Relaxed crystal structures

RaCrF4 (I4/mcm), relaxed in r2SCAN+U:
{"group": "I4/mcm", "cell": {"a": 6.179, "c": 11.374}, "sites": [["Ra", "4a", 0, 0, 0.25], ["Cr", "4d", 0, 0.5, 0], ["F", "16l", 0.1605, 0.6605, 0.1204]]}

FeCrF6 (P21/c), relaxed in r2SCAN+U:
{"group": "P2_1/c", "cell": {"a": 7.368, "b": 5.09, "c": 5.32, "beta": 90.42}, "sites": [["Fe", "2c", 0, 0, 0.5], ["Cr", "2d", 0.5, 0, 0.5], ["F", "4e", 0.2524, 0.1071, 0.4786], ["F", "4e", 0.052, 0.6913, 0.3041], ["F", "4e", 0.4469, 0.7002, 0.2949]]}

CoCrF6 (P21/c), relaxed in r2SCAN+U:
{"group": "P2_1/c", "cell": {"a": 7.3, "b": 4.997, "c": 5.308, "beta": 89.99}, "sites": [["Co", "2c", 0, 0, 0.5], ["Cr", "2d", 0.5, 0, 0.5], ["F", "4e", 0.2523, 0.114, 0.473], ["F", "4e", 0.0546, 0.7036, 0.304], ["F", "4e", 0.4435, 0.6917, 0.3016]]}

CrF2 (I4/mcm), relaxed in r2SCAN+U:
{"group": "I4/mcm", "cell": {"a": 5.319, "c": 6.072}, "sites": [["Cr", "4c", 0, 0, 0], ["F", "8h", 0.1949, 0.6949, 0]]}

Be2CrF6 (I4/m), relaxed in r2SCAN+U:
{"group": "I4/m", "cell": {"a": 6.935, "c": 10.671}, "sites": [["Be", "8h", 0.1814, 0.2523, 0], ["Cr", "4e", 0, 0, 0.3722], ["F", "8h", 0.0405, 0.7461, 0], ["F", "16i", 0.1441, 0.76, 0.3818]]}

CoCrF6 (P21/c), relaxed in r2SCAN+U:
{"group": "P2_1/c", "cell": {"a": 7.239, "b": 4.923, "c": 5.306, "beta": 95}, "sites": [["Co", "2c", 0, 0, 0.5], ["Cr", "2d", 0.5, 0, 0.5], ["F", "4e", 0.2519, 0.1268, 0.4957], ["F", "4e", 0.0626, 0.6982, 0.3143], ["F", "4e", 0.4366, 0.8116, 0.1893]]}
